Relaxed point defects in O6Th2Y2S7Zn6 (P-4m2)

Each is one defect in a periodic cell, named by the atoms that it adds and removes. Nearby atoms may have rearranged, and its site needn't be the most stable one. Unless it was free, the lattice is the bulk crystal's, which may come from another functional.

One O vacancy (O29S35Th10Y10Zn30), relaxed in r2SCAN:
114
Lattice="7.8314 3.9157 0 -3.9157 7.8314 0 3.9157 0 27.5068" pbc="T T T"
O 1.959 1.957 0.017
O -0.006 3.924 -0.002
O -1.957 5.876 -0.002
O 1.958 5.87 -0.002
O 0.007 7.822 -0.002
O 3.916 7.831 0.002
Th -0.021 1.955 1.395
Th 3.937 1.959 1.395
Th 0 5.873 1.417
Th 3.903 5.87 1.415
Th 3.929 9.792 1.415
O 0.032 3.873 2.747
O 3.876 3.882 2.747
O 7.873 3.948 2.746
O 3.916 7.831 2.74
O -0.031 7.872 2.747
O -1.94 5.86 2.897
O 1.941 5.886 2.896
O 5.853 5.86 2.898
O 1.98 9.801 2.898
Y 5.874 3.915 3.93
Y 1.953 7.84 3.926
Y 5.88 7.821 3.926
Y 1.955 3.931 3.971
Y -1.954 7.814 3.971
S -0.015 3.922 5.94
S 3.932 3.926 5.936
S 7.816 3.906 5.936
S 0.016 7.826 5.94
S 3.916 7.832 5.922
Zn 3.92 1.961 7.247
Zn 7.828 5.872 7.247
Zn 0 5.874 7.262
Zn 3.918 5.881 7.256
Zn 3.913 9.783 7.255
S 1.958 1.959 8.544
S 1.96 5.873 8.555
S 5.874 5.877 8.555
S 1.957 9.788 8.556
S 5.871 9.791 8.555
Zn 1.959 3.913 9.85
Zn -1.959 7.835 9.85
Zn 5.873 3.917 9.851
Zn 1.957 7.831 9.854
Zn 5.874 7.834 9.854
S 0.002 3.917 11.154
S 3.916 3.915 11.154
S 7.831 3.918 11.154
S -0.002 7.832 11.154
S 3.915 7.832 11.155
Zn 3.915 1.958 12.454
Zn 0 5.874 12.454
Zn 3.915 5.874 12.454
Zn 7.831 5.875 12.454
Zn 3.916 9.791 12.454
S 1.958 1.959 13.756
S 5.873 1.959 13.756
S 1.957 5.874 13.756
S 5.873 5.874 13.756
S 5.873 9.79 13.756
Zn 1.957 3.917 15.056
Zn 5.873 3.917 15.056
Zn 9.789 3.916 15.056
Zn 1.958 7.832 15.056
Zn 5.873 7.832 15.056
S 3.915 3.916 16.358
S 7.831 3.916 16.358
S 0 7.832 16.358
S 3.915 7.832 16.358
S 7.831 7.832 16.358
Zn 3.915 1.958 17.658
Zn 0 5.874 17.658
Zn 3.915 5.874 17.658
Zn 7.831 5.874 17.658
Zn 3.915 9.79 17.658
S 1.957 1.958 18.959
S 5.873 1.958 18.959
S 1.958 5.874 18.958
S 5.873 5.874 18.958
S 5.873 9.789 18.958
Zn 1.958 3.916 20.255
Zn 5.873 3.916 20.255
Zn 9.789 3.916 20.254
Zn 1.958 7.831 20.254
Zn 5.873 7.832 20.255
S 3.916 3.916 21.578
S 7.831 3.914 21.577
S 0 7.832 21.577
S 3.915 7.83 21.578
S 7.831 7.831 21.577
Y 3.918 1.958 23.578
Y 3.916 5.873 23.58
Y 7.831 5.872 23.576
Y 3.914 9.788 23.578
Y 7.833 9.79 23.576
O 5.874 1.957 24.606
O 1.958 5.874 24.6
O 5.874 5.872 24.6
O 9.79 5.873 24.592
O 5.874 9.789 24.592
O 3.916 3.915 24.763
O 7.829 3.914 24.76
O 0.003 7.832 24.76
O 3.916 7.831 24.763
O 7.832 7.831 24.76
Th 1.955 3.917 26.089
Th 5.873 3.915 26.094
Th 9.79 3.915 26.081
Th 1.959 7.831 26.094
Th 5.877 7.829 26.089
O 7.836 3.918 27.5
O 9.784 5.874 27.495
O 5.88 9.788 27.496
O 7.828 11.743 27.5
